Relaxed crystal structures

La2PtSi2 (Immm), relaxed in r2SCAN:
{"group": "Immm", "cell": {"a": 4.122, "b": 6.133, "c": 9.134}, "sites": [["La", "4j", 0.5, 0, 0.3105], ["Pt", "2a", 0, 0, 0], ["Si", "4h", 0, 0.2848, 0.5]]}

La2GaSi2 (Immm), relaxed in r2SCAN:
{"group": "Immm", "cell": {"a": 4.448, "b": 5.936, "c": 9.002}, "sites": [["La", "4j", 0.5, 0, 0.3115], ["Ga", "2a", 0, 0, 0], ["Si", "4h", 0, 0.2806, 0.5]]}

La2PtSi2 (C2/m), relaxed in r2SCAN:
{"group": "C2/m", "cell": {"a": 11.229, "b": 4.329, "c": 11.505, "beta": 121.96}, "sites": [["La", "4i", 0.2053, 0, 0.0972], ["La", "4i", 0.0697, 0, 0.3567], ["Pt", "4i", 0.7624, 0, 0.3102], ["Si", "4i", 0.3773, 0, 0.4139], ["Si", "4i", 0.5104, 0, 0.1119]]}

La2PtSi2 (C2/m), relaxed in PBEsol:
{"group": "C2/m", "cell": {"a": 11.081, "b": 4.282, "c": 11.203, "beta": 121.25}, "sites": [["La", "4i", 0.2051, 0, 0.091], ["La", "4i", 0.0696, 0, 0.3551], ["Pt", "4i", 0.7641, 0, 0.3098], ["Si", "4i", 0.3781, 0, 0.4124], ["Si", "4i", 0.5126, 0, 0.1145]]}

La2PtSi2 (Cmcm), relaxed in r2SCAN:
{"group": "Cmcm", "cell": {"a": 4.357, "b": 25.857, "c": 4.25}, "sites": [["La", "4c", 0, 0.4294, 0.25], ["La", "4c", 0, 0.7005, 0.25], ["Pt", "4c", 0, 0.1167, 0.25], ["Si", "4c", 0, 0.0246, 0.25], ["Si", "4c", 0, 0.8316, 0.25]]}

La2PtSi2 (Cm), relaxed in r2SCAN:
{"group": "Cm", "cell": {"a": 11.196, "b": 4.362, "c": 11.532, "beta": 122.17}, "sites": [["La", "2a", 0.2053, 0, 0.0972], ["La", "2a", 0.7961, 0, 0.8987], ["La", "2a", 0.076, 0, 0.3612], ["La", "2a", 0.9416, 0, 0.6378], ["Pt", "2a", 0.7562, 0, 0.3077], ["Pt", "2a", 0.6358, 0, 0.5934], ["Si", "2a", 0.3885, 0, 0.41], ["Si", "2a", 0.2553, 0, 0.6895], ["Si", "2a", 0.5065, 0, 0.1074], ["Si", "2a", 0.498, 0, 0.8879]]}
